Relaxed surfaces of Hf6IrSb2 (P-62m)

Miller indices refer to the conventional cell with roughly a = 7.8 Å, c = 3.6 Å. A slab's termination, or an adsorbate's site, needn't be the most stable one. Unless it was free, the lattice is the bulk crystal's, which may come from another functional.

A (10-10) slab (12 Hf, 2 Ir and 4 Sb atoms), relaxed in r2SCAN:
18
Lattice="3.6172 0 0 0 7.7801 0 0 0 27.1372" pbc="T T F"
Hf 1.809 2.151 7.828
Sb 0 7.657 7.921
Hf 0 4.74 8.445
Ir 1.809 4.022 10.122
Hf 0 1.959 10.223
Hf 1.809 7.086 10.243
Hf 0 4.929 11.858
Sb 0 0.058 12.481
Hf 1.809 2.4 12.886
Hf 1.809 6.29 14.251
Sb 0 3.948 14.656
Hf 0 1.039 15.279
Hf 1.809 3.196 16.894
Hf 0 5.849 16.914
Ir 1.809 0.132 17.015
Hf 0 0.85 18.692
Sb 0 3.767 19.216
Hf 1.809 6.042 19.31

A (11-20) slab (18 Hf, 3 Ir and 6 Sb atoms), relaxed in r2SCAN with the first 9 atoms held:
27
Lattice="3.6172 0 0 0 13.4755 0 0 0 25.6922" pbc="T T F"
Hf 0 5.056 11.39
Hf 0 8.419 11.39
Sb 0 2.246 12.361
Ir 1.809 6.738 12.361
Sb 0 11.23 12.361
Hf 1.809 0 13.133
Hf 1.809 4.038 13.919
Hf 1.809 9.437 13.919
Hf 0 6.738 14.302
Hf 0 1.734 7.672
Hf 0 11.742 7.672
Ir 1.809 0 8.316
Sb 0 4.552 8.43
Sb 0 8.924 8.43
Hf 1.809 6.738 9.382
Hf 1.809 2.706 10.05
Hf 1.809 10.769 10.05
Hf 0 0 10.369
Hf 0 1.699 15.229
Hf 0 11.776 15.229
Ir 1.809 0 16.335
Sb 0 4.495 16.326
Sb 0 8.981 16.326
Hf 1.809 6.738 16.691
Hf 1.809 2.537 17.582
Hf 1.809 10.938 17.582
Hf 0 0 18.192

A (21-30) slab (30 Hf, 5 Ir and 10 Sb atoms), relaxed in r2SCAN with the first 18 atoms held:
45
Lattice="3.6172 0 0 0 20.5842 0 0 0 28.4983" pbc="T T F"
Sb 0 17.644 12.166
Hf 1.809 4.416 12.338
Hf 0 10.289 12.593
Sb 0 13.233 13.015
Hf 0 1.837 13.224
Hf 0 6.987 13.229
Hf 1.809 15.584 13.35
Hf 1.809 19.698 13.358
Ir 1.809 8.822 13.864
Sb 0 4.411 14.713
Hf 1.809 11.767 14.885
Hf 0 17.641 15.14
Sb 0 0 15.562
Hf 0 9.189 15.771
Hf 0 14.339 15.775
Hf 1.809 2.351 15.896
Hf 1.809 6.465 15.905
Ir 1.809 16.173 16.411
Hf 0 16.197 7.645
Sb 0 19.077 7.859
Hf 0 12.823 8.322
Hf 1.809 0.694 8.505
Ir 1.809 14.649 8.634
Sb 0 10.205 9.6
Hf 1.809 17.663 9.802
Hf 0 2.885 9.933
Sb 0 5.88 10.42
Hf 0 15.055 10.645
Hf 0 20.227 10.707
Hf 1.809 12.33 10.838
Hf 1.809 8.214 10.926
Ir 1.809 1.601 11.284
Sb 0 11.756 17.313
Hf 1.809 19.145 17.379
Hf 0 4.41 17.69
Hf 1.809 9.636 18.114
Hf 0 1.077 18.23
Sb 0 7.374 18.166
Hf 1.809 13.856 18.243
Hf 0 16.438 18.303
Ir 1.809 2.848 19.134
Hf 1.809 5.768 19.811
Sb 0 19.03 19.768
Hf 1.809 0.638 20.584
Hf 0 3.516 20.849

A (11-21) slab (24 Hf, 4 Ir and 8 Sb atoms), relaxed in r2SCAN with the first 18 atoms held:
36
Lattice="8.5799 0 0 -2.0025 8.3429 0 0 0 24.2738" pbc="T T F"
Hf 0.645 0.818 10.149
Ir 2.287 2.901 10.151
Hf 5.226 6.629 10.678
Hf 4.81 3.386 10.815
Hf 2.17 5.468 10.815
Hf 3.701 0.334 11.213
Hf -0.539 3.677 11.213
Sb 6.577 1.088 11.476
Sb -0.478 6.65 11.476
Hf 2.17 2.752 12.798
Ir 3.812 4.836 12.8
Hf 0.173 0.22 13.327
Hf 6.335 5.32 13.464
Hf 3.695 7.402 13.464
Hf 5.226 2.268 13.862
Hf 0.986 5.611 13.862
Sb 3.05 0.241 14.125
Sb -0.478 3.022 14.125
Ir 0.822 1.043 7.654
Hf 5.87 7.446 7.73
Hf 3.399 1.569 8.262
Hf 0.732 3.672 8.262
Hf 3.73 4.731 8.287
Sb 6.62 4.734 8.481
Sb 3.058 7.541 8.481
Hf 6.62 1.816 8.705
Hf 0.221 6.861 8.705
Hf 3.592 4.556 15.417
Ir 5.258 6.669 15.544
Hf 1.672 2.121 15.891
Hf 7.225 0.89 15.994
Hf -0.821 7.233 15.994
Hf 6.711 4.221 16.294
Hf 2.538 7.51 16.294
Sb 4.676 2.153 16.922
Sb 1.002 5.049 16.922
